Relaxed point defects in La4Zn2N (Fd-3m)

Each is one defect in a periodic cell, named by the atoms that it adds and removes. Nearby atoms may have rearranged, and its site needn't be the most stable one. Unless it was free, the lattice is the bulk crystal's, which may come from another functional.

One N vacancy (La32N7Zn16, net moment 3.6 μB), relaxed in r2SCAN:
55
Lattice="7.0798 0 7.0798 0 -7.0798 -7.0798 28.3191 0 0" pbc="T T T"
Zn 17.145 -6.538 -6.514
La 25.543 -5.354 -5.273
La 20.45 -5.322 -5.313
La 6.287 -5.19 -5.184
Zn 28.841 -6.557 -4.061
Zn 14.712 -6.528 -4.089
Zn 17.133 -4.106 -4.083
La 3.551 -7.038 -3.572
La 14.118 -3.551 -3.508
N 7.08 -3.54 -3.54
N 21.239 -3.54 -3.54
Zn 11.106 -3.054 -3.029
La 8.832 -5.328 -2.753
La 23.013 -5.306 -2.755
La 12.27 -6.287 -1.896
La 26.561 -6.29 -1.767
La 19.514 -4.304 -1.807
La 5.274 -4.346 -1.725
La 2.734 -1.806 -1.725
La 16.065 -5.174 -0.844
La 30.074 -5.325 -0.75
Zn 27.778 -2.985 -0.566
Zn 13.636 -3.039 -0.501
Zn 11.121 -0.524 -0.501
N 17.706 -3.533 -0.066
La 7.108 -7.051 -0.008
La 10.62 -3.54 0
La 24.779 -3.54 0
La 14.131 -0.029 0.008
N 21.239 0 0
N 31.852 -3.547 0.066
Zn 10.119 -6.556 0.501
Zn 7.603 -4.041 0.501
Zn 21.781 -4.095 0.566
La 19.485 -1.755 0.75
La 5.174 -1.906 0.844
La 18.505 -5.274 1.725
La 15.965 -2.734 1.725
La 30.045 -2.776 1.807
La 22.998 -0.789 1.767
La 8.969 -0.793 1.896
La 12.407 -1.752 2.753
La 26.546 -1.773 2.755
Zn 10.134 -4.026 3.029
La 7.122 -3.529 3.508
N 10.62 0 3.54
N 24.779 0 3.54
La 17.688 -0.042 3.572
Zn 32.425 -2.973 4.083
Zn 6.528 -0.552 4.089
Zn 20.717 -0.522 4.061
La 14.953 -1.889 5.184
La 29.108 -1.758 5.313
La 24.015 -1.726 5.273
Zn 32.414 -0.542 6.514
